Relaxed structures from a DFT study of F on C's site in B4C (Cm)

They can include metastable forms and reference structures, such as a clean host or a free molecule. Learned potentials proposed many of the starting structures, and made any amorphous part.

A periodic cell (B96C23F, charge +3), relaxed in DD-RSH-CAM:
120
Lattice="-4.8622 0 8.8409 -8.7521 -5.594 -0.0004 8.7521 -5.594 0.0004" pbc="T T T"
B -4.389 -8.357 0.013
B 0.009 -5.592 0
B -4.391 -2.831 0.016
B 0.83 -9.717 0.516
B 0.878 -7.023 0.531
B 5.225 -6.974 0.545
B -3.461 -6.934 0.513
B -3.467 -4.255 0.516
B 0.883 -4.163 0.532
B 5.223 -4.214 0.543
B 0.824 -1.469 0.518
B -2.011 -9.288 1.344
B -1.961 -7.496 1.344
B -6.46 -4.704 1.349
B -1.963 -3.697 1.345
B -2.007 -1.906 1.34
B -0.596 -10.266 1.427
B -6.466 -6.491 1.351
B -0.558 -6.49 1.444
B 2.38 -6.503 1.366
B -0.551 -4.686 1.442
B 2.384 -4.693 1.363
B -0.602 -0.91 1.43
B 3.795 -7.508 1.479
B -4.901 -7.398 1.527
B -4.904 -3.78 1.528
B 3.791 -3.674 1.48
B 0.885 -9.734 2.284
B -3.383 -7.039 2.265
B 0.946 -7.013 2.282
B 5.328 -6.97 2.295
B 0.953 -4.171 2.284
B 5.324 -4.216 2.294
B -3.385 -4.142 2.263
B 0.878 -1.447 2.285
B -5.422 -5.608 2.475
B -2.518 -8.406 2.821
B 1.829 -5.594 2.809
B -2.515 -2.779 2.821
B -8.817 -5.59 2.915
B -7.083 -5.59 2.864
B 0.036 -5.591 2.917
B -4.33 -8.396 2.968
B -4.329 -2.788 2.969
C 1.089 -8.384 3.103
F -3.05 -5.593 3.089
C 5.444 -5.592 3.109
C 1.089 -2.798 3.101
B -0.24 -8.375 3.618
B 4.102 -5.592 3.611
B -0.239 -2.808 3.619
C -5.856 -5.594 3.952
C -1.592 -8.393 4.102
C 2.761 -5.592 4.101
C -1.59 -2.789 4.103
B -6.782 -8.381 4.415
C -5.057 -8.389 4.413
C -9.484 -5.594 4.408
C -0.68 -5.592 4.412
B 6.305 -5.595 4.44
B -6.783 -2.81 4.416
C -5.059 -2.8 4.412
B -2.349 -5.592 4.524
B -5.874 -6.93 4.872
B -5.874 -4.261 4.873
B -1.564 -9.755 4.96
B -1.541 -7.055 4.971
B 2.82 -6.956 4.954
B 2.82 -4.232 4.956
B -1.539 -4.127 4.973
B -1.564 -1.432 4.964
B -4.426 -9.292 5.784
B -4.418 -7.489 5.753
B -7.355 -7.447 5.82
B -8.8 -6.492 5.762
B -0.033 -6.501 5.777
B -8.799 -4.698 5.757
B -0.031 -4.688 5.775
B -7.357 -3.736 5.826
B -4.42 -3.703 5.758
B -4.424 -1.9 5.778
B -3.004 -10.274 5.87
B 1.384 -7.501 5.851
B -3.004 -6.507 5.857
B -3.003 -4.674 5.856
B 1.383 -3.681 5.855
B -3.006 -0.907 5.876
B -1.478 -9.763 6.702
B -1.473 -7.021 6.713
B 2.888 -6.975 6.699
B -5.845 -6.943 6.663
B -5.847 -4.241 6.665
B -1.471 -4.164 6.715
B 2.887 -4.208 6.701
B -1.479 -1.418 6.705
B -4.991 -8.372 7.211
B -9.351 -5.59 7.215
B -0.602 -5.592 7.224
B -4.991 -2.81 7.21
B -6.782 -8.361 7.315
B -11.147 -5.589 7.333
B -2.401 -5.592 7.339
B -6.781 -2.82 7.317
C -1.353 -8.401 7.538
C -5.697 -5.592 7.51
C 3.008 -5.593 7.523
C -1.352 -2.782 7.538
B -7.049 -5.593 7.948
B -2.712 -8.378 7.97
B 1.657 -5.598 7.996
B -2.712 -2.805 7.969
C -4.045 -8.376 8.505
C -8.387 -5.593 8.501
C 0.318 -5.595 8.538
C -4.044 -2.809 8.504
C -7.512 -8.37 8.82
C -11.899 -5.594 8.817
C -3.125 -5.594 8.826
B 3.882 -5.593 8.829
C -7.511 -2.82 8.822

A periodic cell (B96C23F, charge +2, net moment 1 μB), relaxed in DD-RSH-CAM:
120
Lattice="-4.8622 0 8.8409 -8.7521 -5.594 -0.0004 8.7521 -5.594 0.0004" pbc="T T T"
B -0.01 -5.596 0.003
B -4.373 -2.822 0.015
B 0.868 -9.734 0.523
B -3.527 -6.962 0.496
B 0.852 -7.035 0.536
B 5.238 -6.962 0.534
B -3.467 -4.251 0.538
B 0.873 -4.168 0.527
B 5.233 -4.23 0.532
B 0.824 -1.46 0.522
B -6.454 -6.507 1.348
B 2.366 -4.729 1.344
B -1.962 -3.666 1.342
B -1.999 -1.877 1.335
B -0.574 -10.247 1.442
B -2.018 -9.251 1.36
B -5.014 -7.536 1.44
B -2.047 -7.447 1.371
B 2.363 -6.521 1.362
B -6.378 -4.714 1.363
B -0.56 -4.674 1.441
B 3.774 -3.751 1.437
B -0.593 -0.889 1.433
B 3.803 -7.499 1.459
B -0.596 -6.481 1.452
B -4.899 -3.752 1.501
B -3.61 -7.037 2.228
B 0.944 -9.751 2.286
B 0.925 -7.02 2.286
B 5.326 -6.951 2.281
B 0.952 -4.174 2.277
B 5.312 -4.223 2.282
B -3.363 -4.121 2.298
B 0.886 -1.435 2.286
B -5.19 -5.945 2.582
B -2.598 -8.357 2.823
B -7.003 -5.606 2.842
B 1.817 -5.602 2.805
B -2.513 -2.738 2.807
B -4.395 -8.455 2.939
B -8.779 -5.589 2.916
B 0.028 -5.582 2.921
B -4.326 -2.78 2.943
C 1.078 -8.395 3.11
C 5.447 -5.584 3.107
C 1.088 -2.803 3.096
F -2.92 -5.292 3.186
B -0.268 -8.376 3.591
B 4.103 -5.595 3.602
B -0.243 -2.796 3.603
C -5.854 -5.647 3.966
C -1.622 -8.37 4.08
C 2.76 -5.598 4.093
C -1.588 -2.774 4.101
B -2.439 -11.176 4.43
B -6.802 -8.393 4.426
C -5.088 -8.412 4.409
C -9.471 -5.582 4.402
C -0.669 -5.571 4.427
B -6.779 -2.817 4.411
C -5.052 -2.805 4.398
B -2.339 -5.523 4.517
B -5.891 -6.952 4.898
B 2.827 -6.963 4.946
B -5.856 -4.282 4.862
B -1.566 -9.736 4.951
B -1.551 -7.028 4.952
B 2.809 -4.242 4.959
B -1.513 -4.101 5
B -1.556 -1.417 4.955
B -4.431 -9.297 5.778
B -7.362 -7.457 5.834
B -4.42 -7.494 5.751
B 1.39 -7.5 5.846
B -8.798 -6.485 5.762
B -3.009 -6.488 5.838
B -0.036 -6.499 5.772
B -8.797 -4.688 5.752
B -0.026 -4.686 5.793
B -7.348 -3.736 5.82
B -4.411 -3.702 5.754
B -4.417 -1.901 5.769
B -3.002 -10.269 5.864
B -2.987 -4.658 5.872
B 1.381 -3.689 5.87
B -3.001 -0.899 5.864
B -1.478 -9.754 6.697
B -5.849 -6.955 6.675
B -1.481 -7.015 6.701
B 2.897 -6.976 6.694
B -5.843 -4.244 6.659
B -1.468 -4.165 6.723
B 2.889 -4.216 6.705
B -1.48 -1.412 6.696
B -4.986 -8.383 7.213
B -9.354 -5.58 7.21
B -0.602 -5.594 7.226
B -4.986 -2.811 7.205
B -6.783 -8.369 7.326
B -11.148 -5.587 7.33
B -2.407 -5.593 7.337
B -6.774 -2.817 7.312
C -1.35 -8.393 7.535
C -5.72 -5.594 7.512
C 3.024 -5.598 7.524
C -1.364 -2.785 7.517
B -2.703 -8.375 7.987
B -7.071 -5.603 7.968
B 1.674 -5.606 7.99
B -2.72 -2.799 7.965
C -4.041 -8.384 8.508
C -8.411 -5.598 8.509
C 0.336 -5.598 8.521
C -4.047 -2.806 8.507
B -4.858 -11.181 8.836
C -7.534 -8.368 8.821
C -11.881 -5.587 8.819
C -3.144 -5.607 8.822
C -7.5 -2.814 8.818
B -0.517 -2.813 8.824

A periodic cell (B96C23F, charge +1), relaxed in DD-RSH-CAM:
120
Lattice="-4.8622 0 8.8409 -8.7521 -5.594 -0.0004 8.7521 -5.594 0.0004" pbc="T T T"
B -4.367 -8.375 0.008
B -0.023 -5.591 0.004
C -2.677 -2.82 0
B -0.012 -0.011 0.002
B 0.831 -9.747 0.523
B 0.865 -7.023 0.521
B -3.474 -6.941 0.533
B 5.233 -6.94 0.525
B -3.586 -4.222 0.539
B 5.242 -4.232 0.526
B 0.839 -4.146 0.532
B 0.872 -1.44 0.526
B -2 -9.34 1.334
B -1.962 -7.551 1.318
B -6.375 -6.478 1.34
B 2.361 -6.449 1.325
B -6.423 -4.67 1.319
B 2.357 -4.663 1.348
B -0.581 -10.304 1.438
B 3.772 -7.404 1.396
B -0.568 -6.513 1.442
B -2.081 -3.749 1.397
B 3.803 -3.684 1.449
B -5.057 -3.598 1.384
B -2.023 -1.94 1.36
B -4.926 -7.44 1.468
B -0.61 -4.698 1.455
B -0.576 -0.932 1.453
B 0.924 -9.762 2.277
B -3.361 -7.091 2.273
B 0.953 -7.01 2.269
B 5.299 -6.949 2.272
B -3.698 -4.151 2.289
B 0.922 -4.161 2.283
B 5.319 -4.244 2.273
B 0.958 -1.423 2.28
B -2.517 -8.472 2.791
B -6.921 -5.577 2.788
B 1.817 -5.58 2.793
B -2.632 -2.819 2.816
B -4.332 -8.404 2.931
B -8.725 -5.598 2.923
B 0.034 -5.602 2.92
B -4.435 -2.7 2.899
C 1.089 -8.38 3.09
C 5.448 -5.599 3.108
B -4.763 -5.109 3.118
C 1.072 -2.788 3.109
F -2.739 -6.003 3.15
B -0.249 -8.407 3.572
B 4.104 -5.598 3.595
B -0.285 -2.792 3.56
C -5.847 -5.565 4.007
C -1.587 -8.416 4.091
C 2.759 -5.588 4.086
C -1.634 -2.81 4.069
B -6.791 -8.373 4.413
C -5.06 -8.387 4.395
B 1.931 -8.384 4.431
C -9.457 -5.608 4.403
C -0.65 -5.618 4.435
C -5.111 -2.754 4.4
B -2.432 -0.013 4.426
B -2.314 -5.678 4.504
B -5.873 -6.92 4.895
B -5.915 -4.222 4.922
B -1.544 -4.157 4.94
B 2.823 -4.224 4.941
B -1.565 -1.452 4.95
B -1.552 -9.773 4.951
B -1.504 -7.098 5.006
B 2.797 -6.942 4.962
B -4.411 -7.5 5.749
B -4.422 -9.298 5.765
B -7.352 -7.456 5.829
B -8.801 -6.506 5.763
B -0.03 -6.507 5.805
B -8.801 -4.71 5.766
B -3.012 -4.694 5.811
B -0.036 -4.695 5.768
B -7.376 -3.718 5.849
B -4.43 -3.688 5.75
B -4.435 -1.891 5.767
B -2.997 -10.283 5.855
B 1.376 -7.489 5.878
B -2.988 -6.528 5.859
B 1.386 -3.687 5.851
B -3.006 -0.909 5.862
B -1.482 -9.772 6.696
B -5.844 -6.952 6.671
B -1.476 -7.021 6.721
B 2.885 -6.968 6.709
B -5.854 -4.226 6.683
B -1.486 -4.17 6.691
B 2.896 -4.215 6.69
B -1.487 -1.43 6.699
B -4.98 -8.383 7.203
B -9.363 -5.603 7.217
B -0.612 -5.588 7.223
B -4.986 -2.798 7.211
B -6.771 -8.377 7.312
B -11.161 -5.595 7.33
B -2.421 -5.588 7.322
B -6.787 -2.816 7.341
C -1.369 -8.394 7.512
C -5.74 -5.593 7.514
C 3.018 -5.589 7.522
C -1.357 -2.798 7.531
B -2.713 -8.402 7.996
B -7.088 -5.567 7.991
B 1.671 -5.58 7.988
B -2.705 -2.799 8.006
C -4.052 -8.387 8.506
C -8.428 -5.579 8.523
C 0.332 -5.58 8.505
C -4.049 -2.796 8.505
C -7.499 -8.388 8.809
B -0.516 -8.356 8.824
C -11.898 -5.595 8.813
C -3.159 -5.576 8.813

A periodic cell (B96C23F, net moment 1 μB), relaxed in DD-RSH-CAM:
120
Lattice="-4.8622 0 8.8409 -8.7521 -5.594 -0.0004 8.7521 -5.594 0.0004" pbc="T T T"
B -0.032 -5.595 0.014
B 8.704 -5.594 0.006
B 0.819 -9.749 0.524
B -3.569 -6.951 0.521
B 0.837 -7.031 0.536
B 5.23 -6.96 0.544
B -3.57 -4.235 0.519
B 0.834 -4.156 0.536
B 5.233 -4.225 0.543
B 0.822 -1.437 0.521
B -6.426 -6.5 1.304
B 2.348 -6.485 1.333
B -6.427 -4.688 1.303
B 2.348 -4.702 1.331
B -2.034 -9.249 1.375
B -5.043 -7.533 1.38
B 3.767 -7.451 1.41
B -2.074 -7.442 1.38
B -5.045 -3.651 1.375
B -2.075 -3.746 1.381
B 3.768 -3.733 1.414
B -2.035 -1.942 1.372
B -0.606 -10.269 1.455
B -0.601 -6.493 1.462
B -0.602 -4.691 1.459
B -0.605 -0.916 1.455
B 0.932 -9.768 2.279
B -3.678 -6.975 2.26
B 0.932 -7.018 2.284
B 5.287 -6.977 2.288
B -3.68 -4.214 2.256
B 0.931 -4.166 2.284
B 5.29 -4.209 2.288
B 0.933 -1.419 2.276
B -2.63 -8.338 2.821
B -6.894 -5.593 2.783
B 1.822 -5.591 2.793
B -2.633 -2.848 2.82
B -4.424 -8.417 2.908
B -8.726 -5.595 2.921
B -4.426 -2.77 2.905
B -4.584 -5.588 3.001
B 0.06 -5.592 2.954
C 1.068 -8.393 3.105
C 5.44 -5.593 3.098
C 1.068 -2.791 3.105
F -2.421 -5.589 3.214
B -0.287 -8.387 3.557
B 4.101 -5.593 3.594
B -0.287 -2.8 3.556
C -5.785 -5.594 3.976
C -1.626 -8.372 4.082
C 2.758 -5.592 4.093
C -1.626 -2.815 4.082
B -6.813 -8.377 4.427
C -5.102 -8.398 4.395
C -9.458 -5.592 4.398
B 6.319 -5.595 4.41
B -6.812 -2.812 4.426
C -5.101 -2.786 4.395
B -2.217 -5.593 4.53
C -0.559 -5.59 4.513
B -1.567 -9.746 4.94
B -5.886 -6.924 4.89
B -5.881 -4.263 4.887
B -1.565 -1.441 4.936
B -1.48 -7.064 5.014
B 2.805 -6.959 4.956
B 2.806 -4.226 4.955
B -1.477 -4.124 5.016
B -4.413 -7.49 5.744
B -4.411 -3.698 5.747
B -3.011 -10.278 5.84
B -4.433 -9.288 5.764
B -7.362 -7.449 5.836
B -8.812 -6.493 5.761
B -2.973 -6.506 5.835
B 0 -6.505 5.838
B -8.812 -4.696 5.761
B -2.973 -4.678 5.835
B 0.001 -4.682 5.838
B -7.36 -3.737 5.835
B -4.432 -1.901 5.763
B -3.01 -0.908 5.841
B 1.391 -7.507 5.881
B 1.391 -3.676 5.885
B -1.502 -9.763 6.689
B -1.469 -7.016 6.727
B 2.892 -6.979 6.703
B -5.848 -6.947 6.674
B -5.847 -4.238 6.671
B -1.469 -4.169 6.729
B 2.894 -4.206 6.701
B -1.5 -1.425 6.686
B -4.983 -8.375 7.205
B -9.387 -5.593 7.205
B -4.983 -2.809 7.205
B -6.778 -8.361 7.332
B -11.188 -5.595 7.315
B -2.414 -5.592 7.333
B -0.599 -5.591 7.263
B -6.779 -2.826 7.331
C -1.376 -8.393 7.516
C -5.751 -5.592 7.525
C 2.997 -5.592 7.513
C -1.375 -2.792 7.518
B -2.716 -8.393 8.012
B -7.106 -5.592 7.99
B 1.658 -5.593 7.999
B -2.716 -2.791 8.011
C -4.06 -8.386 8.511
C -8.456 -5.593 8.499
C 0.338 -5.592 8.549
C -4.059 -2.799 8.51
C -7.532 -8.362 8.833
B -0.51 -8.373 8.824
C -11.933 -5.591 8.801
C -3.168 -5.592 8.818
C -7.53 -2.82 8.834
B -0.51 -2.813 8.827

A periodic cell (B96C23F, charge -1), relaxed in DD-RSH-CAM:
120
Lattice="-4.8622 0 8.8409 -8.7521 -5.594 -0.0004 8.7521 -5.594 0.0004" pbc="T T T"
B -0.043 -5.595 0.012
B 8.704 -5.593 0.012
B 0.82 -9.753 0.531
B 0.827 -7.032 0.533
B 5.231 -6.951 0.536
B 0.825 -4.154 0.532
B 5.234 -4.234 0.536
B 0.823 -1.432 0.527
B -3.585 -6.958 0.553
B -3.585 -4.23 0.55
B -6.417 -6.508 1.308
B 2.34 -6.479 1.318
B -6.418 -4.682 1.307
B 2.341 -4.709 1.316
B -2.04 -9.25 1.377
B -5.051 -7.571 1.381
B -2.097 -7.442 1.397
B 3.763 -7.426 1.391
B 3.764 -3.759 1.396
B -2.096 -3.745 1.395
B -5.052 -3.616 1.374
B -2.04 -1.939 1.374
B -0.606 -10.27 1.461
B -0.61 -6.496 1.462
B -0.61 -4.687 1.457
B -0.605 -0.915 1.461
B 0.939 -9.772 2.284
B -3.739 -6.994 2.316
B 0.93 -7.017 2.279
B 5.28 -6.966 2.282
B -3.74 -4.196 2.308
B 0.928 -4.166 2.279
B 5.282 -4.221 2.281
B 0.94 -1.414 2.28
B -2.656 -8.344 2.821
B -6.857 -5.593 2.788
B 1.822 -5.591 2.785
B -2.657 -2.842 2.819
B -4.442 -8.453 2.889
B -8.711 -5.595 2.927
B -4.442 -2.738 2.887
B -4.413 -5.594 3.018
B 0.067 -5.592 2.953
C 1.063 -8.39 3.105
C 5.444 -5.594 3.101
C 1.064 -2.794 3.106
F -2.326 -5.573 3.192
B -0.296 -8.39 3.547
B -0.296 -2.797 3.546
B 4.103 -5.592 3.586
C -5.743 -5.594 3.97
C -1.631 -8.378 4.079
C 2.759 -5.592 4.088
C -1.631 -2.81 4.079
B -6.815 -8.377 4.429
C -5.111 -8.409 4.388
C -9.453 -5.592 4.402
B 6.322 -5.595 4.412
B -6.813 -2.811 4.427
C -5.108 -2.775 4.388
B -2.2 -5.591 4.508
C -0.539 -5.592 4.52
B -1.565 -9.747 4.942
B -5.878 -6.915 4.877
B -5.872 -4.27 4.875
B -1.562 -1.44 4.939
B -1.476 -7.065 5.009
B 2.802 -6.958 4.954
B 2.803 -4.228 4.954
B -1.471 -4.121 5.014
B -4.413 -7.494 5.735
B -4.411 -3.694 5.74
B -3.01 -10.28 5.841
B -4.434 -9.29 5.759
B -7.358 -7.449 5.836
B -8.81 -6.493 5.767
B -2.972 -6.507 5.815
B 0.002 -6.506 5.841
B -8.81 -4.696 5.767
B -2.971 -4.677 5.817
B 0.003 -4.682 5.842
B -7.357 -3.736 5.834
B -4.434 -1.899 5.759
B -3.009 -0.907 5.842
B 1.392 -7.507 5.883
B 1.393 -3.677 5.89
B -1.502 -9.763 6.692
B -1.473 -7.015 6.721
B 2.893 -6.977 6.703
B -5.848 -6.948 6.669
B -5.847 -4.237 6.667
B -1.471 -4.169 6.723
B 2.896 -4.207 6.701
B -1.5 -1.425 6.689
B -4.98 -8.376 7.201
B -9.386 -5.594 7.215
B -4.982 -2.808 7.202
B -6.778 -8.361 7.336
B -11.188 -5.595 7.318
B -2.42 -5.592 7.321
B -0.603 -5.591 7.259
B -6.78 -2.825 7.333
C -1.379 -8.389 7.513
C -5.767 -5.592 7.524
C 3.004 -5.592 7.514
C -1.377 -2.796 7.517
B -2.712 -8.397 8.026
B -7.119 -5.592 8.014
B 1.664 -5.591 7.991
B -2.712 -2.788 8.023
C -4.061 -8.39 8.511
C -8.467 -5.593 8.522
C 0.344 -5.591 8.534
C -4.061 -2.795 8.51
C -7.536 -8.366 8.838
B -0.511 -8.366 8.825
C -11.931 -5.591 8.806
C -3.179 -5.592 8.808
C -7.532 -2.816 8.838
B -0.512 -2.82 8.83
